Relaxed structures from a DFT study of the reaction O-H* + Ru(EtCp)(dmpd) → O-Ru(EtCp)* + Hdmpd (first ligand exchange; dmpd = 2,4-dimethylpentadienyl) on hydroxylated α-Al2O3(0001), with 15.3 bridging OH per nm²

They can include metastable forms and reference structures, such as a clean host or a free molecule. Learned potentials proposed many of the starting structures, and made any amorphous part.

A slab (Al49C7H29O84Ru), relaxed in r2SCAN+rVV10 with the first 35 atoms held:
170
Lattice="12.5758 0 0 -6.2879 10.891 0 0 0 27.5" pbc="T T F"
Al 0.001 0 6
Al 8.085 1.556 6
Al 3.594 3.112 6
Al -0.897 4.668 6
Al 7.187 6.224 6
Al 2.696 7.78 6
Al -1.796 9.335 6
O 11.002 0.59 6.137
O 1.299 1.069 6.137
O 3.871 1.453 6.137
O 6.511 2.146 6.137
O 9.383 2.625 6.137
O -0.621 3.009 6.137
O 2.019 3.702 6.137
O 4.892 4.181 6.137
O 7.464 4.565 6.137
O -2.472 5.258 6.137
O 0.401 5.737 6.137
O 2.972 6.121 6.137
O 5.612 6.814 6.137
O -4.091 7.293 6.137
O -1.519 7.677 6.137
O 1.121 8.369 6.137
O 3.994 8.848 6.137
O 6.565 9.233 6.137
O -3.37 9.925 6.137
O -0.498 10.404 6.137
O 2.074 10.789 6.137
Al 5.391 1.038 7.002
Al 0.899 2.594 7.002
Al 8.984 4.149 7.002
Al 4.492 5.705 7.002
Al 0.001 7.261 7.002
Al -4.491 8.817 7.002
Al 3.594 10.373 7.002
Al 2.694 0.519 7.279
Al 10.781 2.077 7.282
Al 6.29 3.631 7.281
Al 1.795 5.186 7.28
Al -2.694 6.74 7.28
Al 5.391 8.299 7.281
Al 0.9 9.855 7.28
O 4.28 0.064 8.283
O 6.79 0.557 8.283
O 9.6 0.933 8.28
O -0.214 1.62 8.279
O 2.3 2.112 8.271
O 5.109 2.488 8.28
O 7.867 3.175 8.282
O 10.379 3.67 8.277
O 0.613 4.047 8.279
O 3.379 4.734 8.279
O 5.888 5.226 8.279
O 8.697 5.599 8.278
O -1.12 6.293 8.275
O 1.4 6.788 8.274
O 4.207 7.156 8.279
O 6.969 7.845 8.279
O -3.092 8.337 8.279
O -0.284 8.715 8.283
O 2.479 9.401 8.283
O 4.994 9.896 8.281
O -4.772 10.267 8.277
Al 3.594 3.106 9.142
Al 2.696 7.779 9.147
Al -1.801 9.334 9.15
Al 0.008 0.001 9.155
Al 8.091 1.556 9.152
Al -0.907 4.669 9.166
Al 7.186 6.221 9.151
Al 5.392 1.033 9.615
Al 0.892 2.593 9.611
Al 8.982 4.15 9.617
Al 4.49 5.705 9.61
Al -0.01 7.273 9.598
Al -4.493 8.817 9.609
Al 3.604 10.378 9.612
O 2.218 3.587 10.44
O 0.195 5.66 10.438
O 8.37 0.121 10.463
O 11.192 0.485 10.473
O 1.121 0.964 10.462
O 3.875 1.671 10.464
O 6.695 2.026 10.476
O 9.197 2.521 10.472
O -0.617 3.237 10.459
O 4.702 4.079 10.475
O 7.452 4.783 10.463
O -2.287 5.136 10.472
O 2.963 6.339 10.464
O 5.794 6.703 10.465
O 8.29 7.182 10.458
O -1.523 7.897 10.474
O 1.306 8.252 10.479
O 3.82 8.74 10.463
O 6.572 9.462 10.464
O -3.18 9.814 10.463
O -0.673 10.288 10.482
Al 1.746 5.169 11.326
Al 2.703 0.514 11.394
Al 10.79 2.093 11.397
Al 6.288 3.624 11.394
Al -2.721 6.713 11.374
Al 5.415 8.31 11.393
Al 0.926 9.85 11.372
Al -0.013 0.042 11.73
Al 8.068 1.574 11.726
Al 3.569 3.13 11.708
Al 7.145 6.238 11.725
Al 2.733 7.789 11.717
Al -1.817 9.339 11.715
Al -0.859 4.692 11.777
O 6.949 0.415 12.615
O 9.607 1.108 12.578
O -0.406 1.566 12.627
O 2.446 2.008 12.585
O 5.101 2.659 12.572
O 7.655 3.09 12.634
O -2.016 3.562 12.631
O 0.681 4.325 12.564
O 3.166 4.687 12.615
O 6.022 5.106 12.615
O 8.675 5.746 12.557
O -1.41 6.2 12.644
O 4.256 7.312 12.552
O 6.777 7.771 12.624
O -2.972 8.226 12.582
H 7.544 8.368 12.637
O -0.268 8.814 12.618
O 2.286 9.309 12.613
O 5.148 9.79 12.605
O -4.762 10.445 12.572
O -2.204 10.855 12.634
H 4.822 0.596 12.659
H 0.322 2.215 12.662
H 8.404 3.711 12.657
H 3.918 5.308 12.658
O 1.629 6.685 12.675
H 3.035 9.928 12.656
H -0.81 6.941 12.763
H 0.837 7.226 12.795
H 7.375 0.145 13.434
H -1.583 3.288 13.446
H 6.42 4.826 13.444
H 5.517 9.501 13.443
H 9.771 1.394 13.476
H 2.753 1.793 13.467
H 5.254 2.911 13.482
H 8.896 5.949 13.464
H 4.365 7.484 13.487
H -2.691 7.977 13.464
H -0.162 9.227 13.478
H -4.596 10.701 13.479
Ru 1.679 5.068 14.219
H 3.797 2.616 15.314
H 4.688 4.134 15.395
H 1.081 2.685 15.676
C 1.316 3.736 15.785
H -0.704 4.752 15.762
C 0.372 4.824 15.836
C 3.923 3.533 15.902
C 2.639 4.297 15.907
C 1.121 6.037 15.995
H 0.7 7.032 16.04
C 2.517 5.717 16.082
H 3.33 6.412 16.237
H 5.338 2.619 17.282
C 4.396 3.171 17.311
H 3.654 2.555 17.821
H 4.546 4.072 17.908

A slab (Al49C7H29O84Ru), relaxed in r2SCAN+rVV10 with the first 35 atoms held:
170
Lattice="12.5758 0 0 -6.2879 10.891 0 0 0 27.5" pbc="T T F"
Al 0.001 0 6
Al 8.085 1.556 6
Al 3.594 3.112 6
Al -0.897 4.668 6
Al 7.187 6.224 6
Al 2.696 7.78 6
Al -1.796 9.335 6
O 11.002 0.59 6.137
O 1.299 1.069 6.137
O 3.871 1.453 6.137
O 6.511 2.146 6.137
O 9.383 2.625 6.137
O -0.621 3.009 6.137
O 2.019 3.702 6.137
O 4.892 4.181 6.137
O 7.464 4.565 6.137
O -2.472 5.258 6.137
O 0.401 5.737 6.137
O 2.972 6.121 6.137
O 5.612 6.814 6.137
O -4.091 7.293 6.137
O -1.519 7.677 6.137
O 1.121 8.369 6.137
O 3.994 8.848 6.137
O 6.565 9.233 6.137
O -3.37 9.925 6.137
O -0.498 10.404 6.137
O 2.074 10.789 6.137
Al 5.391 1.038 7.002
Al 0.899 2.594 7.002
Al 8.984 4.149 7.002
Al 4.492 5.705 7.002
Al 0.001 7.261 7.002
Al -4.491 8.817 7.002
Al 3.594 10.373 7.002
Al 2.695 0.519 7.279
Al 10.781 2.077 7.282
Al 6.289 3.631 7.281
Al 1.795 5.186 7.28
Al -2.694 6.741 7.28
Al 5.391 8.299 7.281
Al 0.9 9.855 7.28
O 4.28 0.064 8.283
O 6.79 0.557 8.283
O 9.6 0.933 8.28
O -0.214 1.62 8.278
O 2.3 2.112 8.271
O 5.109 2.488 8.28
O 7.867 3.175 8.281
O 10.379 3.67 8.277
O 0.613 4.048 8.279
O 3.379 4.734 8.279
O 5.888 5.226 8.279
O 8.697 5.599 8.278
O -1.12 6.293 8.275
O 1.4 6.787 8.275
O 4.207 7.156 8.28
O 6.969 7.845 8.279
O -3.092 8.337 8.278
O -0.284 8.715 8.283
O 2.479 9.401 8.283
O 4.994 9.896 8.28
O -4.772 10.267 8.277
Al 3.594 3.106 9.143
Al 2.696 7.778 9.147
Al -1.801 9.334 9.15
Al 0.008 0.002 9.154
Al 8.09 1.556 9.152
Al -0.907 4.669 9.167
Al 7.186 6.221 9.151
Al 5.392 1.033 9.614
Al 0.893 2.595 9.61
Al 8.981 4.15 9.617
Al 4.49 5.705 9.611
Al -0.01 7.272 9.598
Al -4.493 8.818 9.609
Al 3.604 10.378 9.612
O 2.217 3.588 10.444
O 0.195 5.659 10.44
O 8.37 0.12 10.463
O 11.192 0.486 10.473
O 1.121 0.965 10.46
O 3.877 1.672 10.462
O 6.695 2.026 10.475
O 9.196 2.521 10.471
O -0.618 3.237 10.459
O 4.701 4.079 10.478
O 7.452 4.784 10.463
O -2.287 5.137 10.471
O 2.965 6.337 10.467
O 5.794 6.704 10.465
O 8.289 7.182 10.458
O -1.524 7.896 10.474
O 1.307 8.252 10.478
O 3.821 8.74 10.463
O 6.573 9.463 10.464
O -3.18 9.814 10.463
O -0.672 10.288 10.481
Al 1.745 5.169 11.333
Al 2.704 0.514 11.393
Al 10.788 2.092 11.395
Al 6.288 3.625 11.393
Al -2.722 6.714 11.373
Al 5.416 8.312 11.393
Al 0.926 9.849 11.372
Al -0.011 0.043 11.729
Al 8.068 1.574 11.725
Al 3.569 3.131 11.71
Al 7.144 6.24 11.724
Al 2.735 7.789 11.715
Al -1.817 9.338 11.715
Al -0.861 4.692 11.777
O 6.949 0.414 12.615
O 9.607 1.107 12.578
O -0.405 1.571 12.624
O 2.452 2.004 12.58
H 0.318 2.228 12.644
O 5.102 2.658 12.574
O 7.655 3.09 12.633
O -2.022 3.562 12.628
O 0.675 4.325 12.573
O 3.16 4.68 12.63
O 6.021 5.106 12.614
O 8.673 5.746 12.556
O -1.414 6.198 12.644
O 4.256 7.314 12.555
O 6.777 7.772 12.624
O -2.974 8.227 12.58
H 7.543 8.371 12.638
O -0.268 8.812 12.617
O 2.286 9.307 12.613
O 5.15 9.793 12.607
O -4.762 10.448 12.573
O -2.203 10.854 12.634
H 4.824 0.594 12.659
H 8.404 3.71 12.656
H 3.913 5.3 12.677
O 1.628 6.682 12.664
H 3.034 9.928 12.657
H -0.816 6.939 12.774
H 0.832 7.219 12.78
H 7.375 0.144 13.434
H -1.591 3.292 13.444
H 6.418 4.833 13.445
H 5.527 9.506 13.443
H 9.769 1.397 13.476
H 2.769 1.774 13.456
H 5.269 2.914 13.481
H 8.897 5.945 13.464
H 4.369 7.499 13.487
H -2.7 7.981 13.465
H -0.161 9.223 13.478
H -4.602 10.718 13.478
Ru 1.66 5.088 14.233
H 1.129 1.562 14.801
H 3.507 2.487 15.319
H 2.204 0.441 15.674
C 1.678 1.397 15.732
H -0.157 3.496 15.721
C 0.64 4.217 15.838
H -0.456 6.179 15.838
C 2.038 3.898 15.93
C 0.48 5.64 15.877
C 2.655 2.536 16.01
C 1.8 6.214 16.01
H 2.03 7.269 16.046
C 2.748 5.153 16.057
H 3.82 5.262 16.151
H 0.939 1.316 16.532
H 3.088 2.397 17.009

A slab (Al49C7H29O84Ru), relaxed in r2SCAN+rVV10 with the first 35 atoms held:
170
Lattice="12.5758 0 0 -6.2879 10.891 0 0 0 27.5" pbc="T T F"
Al 0.001 0 6
Al 8.085 1.556 6
Al 3.594 3.112 6
Al -0.897 4.668 6
Al 7.187 6.224 6
Al 2.696 7.78 6
Al -1.796 9.335 6
O 11.002 0.59 6.137
O 1.299 1.069 6.137
O 3.871 1.453 6.137
O 6.511 2.146 6.137
O 9.383 2.625 6.137
O -0.621 3.009 6.137
O 2.019 3.702 6.137
O 4.892 4.181 6.137
O 7.464 4.565 6.137
O -2.472 5.258 6.137
O 0.401 5.737 6.137
O 2.972 6.121 6.137
O 5.612 6.814 6.137
O -4.091 7.293 6.137
O -1.519 7.677 6.137
O 1.121 8.369 6.137
O 3.994 8.848 6.137
O 6.565 9.233 6.137
O -3.37 9.925 6.137
O -0.498 10.404 6.137
O 2.074 10.788 6.137
Al 5.39 1.038 7.002
Al 0.899 2.594 7.002
Al 8.984 4.149 7.002
Al 4.492 5.705 7.002
Al 0.001 7.261 7.002
Al -4.49 8.817 7.002
Al 3.594 10.373 7.002
Al 2.695 0.517 7.282
Al 10.779 2.073 7.282
Al 6.291 3.63 7.28
Al 1.796 5.191 7.279
Al -2.694 6.744 7.28
Al 5.39 8.298 7.281
Al 0.9 9.853 7.282
O 4.271 0.07 8.286
O 6.786 0.56 8.279
O 9.599 0.933 8.28
O -0.216 1.62 8.285
O 2.295 2.115 8.284
O 5.104 2.49 8.283
O 7.871 3.175 8.282
O 10.386 3.666 8.282
O 0.613 4.039 8.28
O 3.378 4.729 8.274
O 5.894 5.223 8.279
O 8.703 5.597 8.28
O -1.12 6.291 8.273
O 1.398 6.785 8.273
O 4.214 7.158 8.271
O 6.974 7.842 8.282
O -3.094 8.341 8.277
O -0.289 8.717 8.275
O 2.482 9.403 8.277
O 4.993 9.893 8.278
O -4.776 10.269 8.282
Al 3.592 3.115 9.143
Al -0.901 4.673 9.148
Al 8.088 1.55 9.153
Al 7.196 6.219 9.153
Al 2.701 7.784 9.162
Al -1.798 9.335 9.155
Al 6.285 10.885 9.151
Al 5.385 1.04 9.615
Al 0.893 2.59 9.608
Al 8.986 4.143 9.616
Al 4.503 5.712 9.597
Al -0.005 7.274 9.607
Al -4.494 8.809 9.614
Al 3.587 10.363 9.618
O 0.194 5.617 10.425
O 2.987 6.346 10.417
O 1.305 8.269 10.445
O 8.359 0.123 10.464
O 11.184 0.469 10.475
O 1.103 0.963 10.479
O 3.852 1.688 10.473
O 6.694 2.037 10.467
O 9.204 2.517 10.477
O -0.605 3.214 10.495
O 2.196 3.608 10.478
O 4.701 4.083 10.471
O 7.468 4.783 10.466
O -2.282 5.13 10.472
O 5.808 6.692 10.464
O 8.31 7.182 10.471
O -1.524 7.905 10.457
O 3.801 8.738 10.472
O 6.557 9.442 10.465
O -3.192 9.812 10.47
O -0.694 10.305 10.471
Al 1.788 5.266 11.306
Al 2.683 0.514 11.374
Al 10.785 2.06 11.405
Al 6.296 3.628 11.388
Al -2.668 6.735 11.389
Al 5.371 8.267 11.392
Al 0.901 9.852 11.386
Al 8.065 1.573 11.727
Al 3.583 3.153 11.706
Al -0.894 4.67 11.729
Al 7.182 6.236 11.725
Al -1.82 9.366 11.736
Al 6.243 10.854 11.721
Al 2.626 7.765 11.772
O 1.526 6.613 12.526
O 4.211 7.287 12.544
O -0.275 8.898 12.55
O 4.036 0.017 12.621
O 6.928 0.452 12.601
H 4.799 0.621 12.65
O 9.603 1.097 12.573
O 2.374 2.08 12.616
O 5.101 2.655 12.558
O 7.66 3.095 12.633
O -1.996 3.537 12.631
O 0.688 4.297 12.649
O 3.185 4.685 12.642
O 6.045 5.107 12.608
H 3.925 5.325 12.644
O 8.727 5.759 12.57
O -1.282 6.2 12.606
H -0.478 6.756 12.633
O 6.767 7.749 12.631
O -2.926 8.217 12.626
H 7.521 8.361 12.645
O 2.258 9.316 12.637
O 5.123 9.735 12.611
O -4.767 10.446 12.557
O -0.451 1.454 12.678
H 1.083 3.413 12.697
H 8.405 3.719 12.658
H 3.025 9.912 12.657
H 0.396 1.904 12.762
H 7.283 0.154 13.441
H 6.416 4.819 13.446
H -2.503 7.919 13.435
H 5.489 9.447 13.45
H 9.768 1.338 13.484
H 2.721 1.813 13.474
H 5.297 2.871 13.469
H -1.611 3.286 13.474
H 8.889 6.016 13.477
H 4.327 7.452 13.48
H -0.012 8.955 13.466
H -4.553 10.568 13.48
Ru 1.763 5.474 14.213
H 4.167 3.349 14.945
H 4.894 5.798 15.265
H 0.181 7.409 15.585
H 2.892 7.702 15.61
H 5.789 3.558 15.658
C 0.912 6.628 15.731
C 2.346 6.777 15.74
C 4.719 3.717 15.813
H -0.364 4.805 15.977
C 0.625 5.242 15.962
C 4.391 5.19 16.026
C 2.923 5.478 15.97
C 1.856 4.533 16.153
H 1.959 3.483 16.379
H 4.42 3.113 16.671
H 4.79 5.519 16.994
